Relaxed surfaces of Rh3In6Te (Fmm2)

Miller indices refer to the conventional cell with roughly a = 13.3 Å, b = 13.3 Å, c = 9.4 Å. A slab's termination, or an adsorbate's site, needn't be the most stable one. Unless it was free, the lattice is the bulk crystal's, which may come from another functional.

A (101) slab (24 In, 12 Rh and 4 Te atoms), relaxed in RPBE with the first 20 atoms held:
40
Lattice="8.33 0 0 0 13.5377 0 0 0 21.2757" pbc="T T F"
Te 2.345 0 5.836
In 4.419 3.156 5.999
In 4.419 10.382 5.999
In 5.366 0 6.139
In 1.259 4.976 6.995
In 1.259 8.562 6.995
In 7.632 2.099 7.073
In 7.632 11.438 7.073
Rh 2.074 2.245 7.332
Te 4.778 6.769 7.328
Rh 2.074 11.293 7.332
Rh 7.515 6.769 7.415
Rh 3.696 4.498 8.455
Rh 3.696 9.039 8.455
In 0.918 0 8.576
In 6.544 4.402 8.604
In 6.544 9.135 8.604
Rh 6.446 0 8.743
In 4.288 1.739 8.93
In 4.288 11.799 8.93
In 1.493 3.343 9.787
In 1.493 10.195 9.787
In 2.96 6.769 9.885
Te 8.279 6.769 9.941
Rh 4.636 0 11.06
In 6.882 1.737 11.071
Rh 7.66 4.499 11.143
Rh 7.66 9.039 11.143
In 6.882 11.8 11.071
In 4.83 4.596 11.15
In 4.83 8.942 11.15
Te 1.812 0 11.454
Rh 0.995 2.416 12.198
Rh 0.995 11.122 12.198
Rh 3.73 6.769 12.468
In 3.733 2.117 12.578
In 6.574 6.769 12.596
In 3.733 11.421 12.578
In 1.652 5.023 12.753
In 1.652 8.514 12.753

A (101) slab (24 In, 12 Rh and 4 Te atoms), relaxed in RPBE with the first 20 atoms held:
40
Lattice="8.33 0 0 0 13.5377 0 0 0 21.2757" pbc="T T F"
In 1.606 5.026 5.975
In 1.606 8.511 5.975
In 3.761 2.145 6.236
Rh 3.701 6.769 6.249
In 6.57 6.769 6.163
In 3.761 11.393 6.236
Rh 0.986 2.412 6.563
Rh 0.986 11.125 6.563
Te 1.83 0 7.296
Rh 7.635 4.517 7.635
Rh 7.635 9.02 7.635
Rh 4.634 0 7.734
In 4.784 4.669 7.681
In 4.784 8.868 7.681
In 6.99 1.739 7.937
In 6.99 11.799 7.937
In 2.894 6.769 8.804
In 1.502 3.384 8.93
Te 8.245 6.769 8.883
In 1.502 10.153 8.93
In 4.253 1.734 9.824
In 4.253 11.804 9.824
In 0.932 0 10.097
Rh 6.45 0 10.122
In 6.487 4.417 10.24
In 6.487 9.121 10.24
Rh 3.644 4.526 10.32
Rh 3.644 9.012 10.32
Rh 2.054 2.237 11.424
Rh 7.491 6.769 11.364
Rh 2.054 11.301 11.424
Te 4.735 6.769 11.478
In 7.633 2.07 11.671
In 7.633 11.468 11.671
In 1.221 4.971 11.781
In 1.221 8.567 11.781
In 5.287 0 12.661
In 4.381 3.15 12.768
In 4.381 10.388 12.768
Te 2.269 0 12.925

A (101) slab with O added as an adsorbate (24 In, 1 O, 12 Rh and 4 Te atoms), relaxed in RPBE with the first 20 atoms held:
41
Lattice="8.33 0 0 0 13.5377 0 0 0 21.2757" pbc="T T F"
In 1.606 5.026 5.975
In 1.606 8.511 5.975
In 3.761 2.145 6.236
Rh 3.701 6.769 6.249
In 6.57 6.769 6.163
In 3.761 11.393 6.236
Rh 0.986 2.412 6.563
Rh 0.986 11.125 6.563
Te 1.83 0 7.296
Rh 7.635 4.517 7.635
Rh 7.635 9.02 7.635
Rh 4.634 0 7.734
In 4.784 4.669 7.681
In 4.784 8.868 7.681
In 6.99 1.739 7.937
In 6.99 11.799 7.937
In 2.894 6.769 8.804
In 1.502 3.384 8.93
Te 8.245 6.769 8.883
In 1.502 10.153 8.93
In 4.229 1.732 9.838
In 4.245 11.807 9.825
In 0.929 0.034 10.111
Rh 6.459 0.026 10.116
In 6.488 4.371 10.218
In 6.483 9.128 10.241
Rh 3.655 4.526 10.347
Rh 3.631 9.044 10.326
Rh 7.464 6.751 11.357
Rh 2.013 11.298 11.422
Rh 2.016 2.226 11.46
Te 4.722 6.8 11.47
In 7.619 11.484 11.656
In 7.585 2.051 11.799
In 1.167 4.945 11.753
In 1.202 8.545 11.784
In 5.253 13.449 12.617
In 4.188 3.202 12.819
In 4.301 10.352 12.826
Te 2.282 13.513 12.98
O 5.906 1.912 13.23

A (101) slab with O added as an adsorbate (24 In, 1 O, 12 Rh and 4 Te atoms), relaxed in RPBE with the first 20 atoms held:
41
Lattice="8.33 0 0 0 13.5377 0 0 0 21.2757" pbc="T T F"
Te 2.345 0 5.836
In 4.419 3.156 5.999
In 4.419 10.382 5.999
In 5.366 0 6.139
In 1.259 4.976 6.995
In 1.259 8.562 6.995
In 7.632 2.099 7.073
In 7.632 11.438 7.073
Rh 2.074 2.245 7.332
Te 4.778 6.769 7.328
Rh 2.074 11.293 7.332
Rh 7.515 6.769 7.415
Rh 3.696 4.498 8.455
Rh 3.696 9.039 8.455
In 0.918 0 8.576
In 6.544 4.402 8.604
In 6.544 9.135 8.604
Rh 6.446 0 8.743
In 4.288 1.739 8.93
In 4.288 11.799 8.93
In 1.541 3.367 9.807
In 1.541 10.171 9.807
In 2.96 6.769 9.929
Te 8.253 6.769 9.942
Rh 4.662 0 11.052
In 6.92 1.715 11.078
Rh 7.668 4.452 11.088
Rh 7.668 9.086 11.088
In 6.92 11.823 11.078
In 4.874 4.594 11.182
In 4.874 8.944 11.182
Te 1.793 0 11.502
Rh 1.029 2.471 12.217
Rh 1.029 11.066 12.217
Rh 3.883 6.769 12.473
In 3.749 2.111 12.565
In 3.749 11.427 12.565
In 1.588 5.125 12.811
In 6.68 6.769 12.791
In 1.588 8.413 12.811
O 0.317 6.769 13.623

A (101) slab with CO added as an adsorbate (1 C, 24 In, 1 O, 12 Rh and 4 Te atoms), relaxed in RPBE with the first 20 atoms held:
42
Lattice="8.33 0 0 0 13.5377 0 0 0 21.2757" pbc="T T F"
In 1.606 5.026 5.975
In 1.606 8.511 5.975
In 3.761 2.145 6.236
Rh 3.701 6.769 6.249
In 6.57 6.769 6.163
In 3.761 11.393 6.236
Rh 0.986 2.412 6.563
Rh 0.986 11.125 6.563
Te 1.83 0 7.296
Rh 7.635 4.517 7.635
Rh 7.635 9.02 7.635
Rh 4.634 0 7.734
In 4.784 4.669 7.681
In 4.784 8.868 7.681
In 6.99 1.739 7.937
In 6.99 11.799 7.937
In 2.894 6.769 8.804
In 1.502 3.384 8.93
Te 8.245 6.769 8.883
In 1.502 10.153 8.93
In 4.268 1.725 9.82
In 4.268 11.812 9.82
In 0.945 0 10.094
Rh 6.467 0 10.12
In 6.515 4.422 10.264
Rh 3.668 4.509 10.285
Rh 3.668 9.028 10.285
In 6.515 9.115 10.264
Rh 2.074 2.217 11.432
Te 4.689 6.769 11.433
Rh 2.074 11.32 11.432
Rh 7.669 6.769 11.567
In 7.641 2.053 11.706
In 7.64 11.484 11.706
In 1.297 4.862 11.77
In 1.297 8.675 11.77
In 5.258 0 12.623
In 4.406 3.131 12.771
In 4.406 10.407 12.771
Te 2.258 0 12.956
C 7.475 6.77 13.419
O 7.337 6.772 14.577

A (101) slab with CO added as an adsorbate (1 C, 24 In, 1 O, 12 Rh and 4 Te atoms), relaxed in RPBE with the first 20 atoms held:
42
Lattice="8.33 0 0 0 13.5377 0 0 0 21.2757" pbc="T T F"
Te 2.345 0 5.836
In 4.419 3.156 5.999
In 4.419 10.382 5.999
In 5.366 0 6.139
In 1.259 4.976 6.995
In 1.259 8.562 6.995
In 7.632 2.099 7.073
In 7.632 11.438 7.073
Rh 2.074 2.245 7.332
Te 4.778 6.769 7.328
Rh 2.074 11.293 7.332
Rh 7.515 6.769 7.415
Rh 3.696 4.498 8.455
Rh 3.696 9.039 8.455
In 0.918 0 8.576
In 6.544 4.402 8.604
In 6.544 9.135 8.604
Rh 6.446 0 8.743
In 4.288 1.739 8.93
In 4.288 11.799 8.93
In 1.498 3.357 9.785
In 1.522 10.227 9.835
In 2.959 6.774 9.885
Te 8.278 6.78 9.945
In 6.888 1.739 11.062
Rh 7.655 4.503 11.137
In 4.817 8.956 11.15
Rh 7.656 9.048 11.137
In 6.893 11.797 11.088
Rh 4.639 13.528 11.069
In 4.831 4.599 11.161
Te 1.825 0.008 11.394
Rh 1.007 2.41 12.182
Rh 0.948 11.135 12.428
Rh 3.724 6.777 12.469
In 3.736 2.114 12.577
In 6.56 6.778 12.59
In 3.729 11.436 12.606
In 1.659 5.016 12.737
In 1.638 8.496 12.749
C 0.483 11.47 14.214
O 0.193 11.681 15.324

A (101) slab with CO added as an adsorbate (1 C, 24 In, 1 O, 12 Rh and 4 Te atoms), relaxed in RPBE with the first 20 atoms held:
42
Lattice="8.33 0 0 0 13.5377 0 0 0 21.2757" pbc="T T F"
Te 2.345 0 5.836
In 4.419 3.156 5.999
In 4.419 10.382 5.999
In 5.366 0 6.139
In 1.259 4.976 6.995
In 1.259 8.562 6.995
In 7.632 2.099 7.073
In 7.632 11.438 7.073
Rh 2.074 2.245 7.332
Te 4.778 6.769 7.328
Rh 2.074 11.293 7.332
Rh 7.515 6.769 7.415
Rh 3.696 4.498 8.455
Rh 3.696 9.039 8.455
In 0.918 0 8.576
In 6.544 4.402 8.604
In 6.544 9.135 8.604
Rh 6.446 0 8.743
In 4.288 1.739 8.93
In 4.288 11.799 8.93
In 1.504 3.349 9.788
In 1.504 10.189 9.789
In 3.006 6.769 9.942
Te 8.328 6.769 9.906
Rh 4.636 0 11.06
In 6.89 1.743 11.058
Rh 7.658 4.512 11.125
Rh 7.658 9.026 11.125
In 6.89 11.795 11.057
In 4.847 4.56 11.2
In 4.847 8.978 11.2
Te 1.823 0 11.442
Rh 0.993 2.409 12.192
Rh 0.993 11.129 12.192
In 3.718 2.117 12.586
In 6.625 6.769 12.565
In 3.718 11.421 12.586
In 1.613 5.005 12.739
Rh 3.715 6.769 12.682
In 1.613 8.533 12.738
C 3.996 6.771 14.54
O 4.121 6.773 15.7
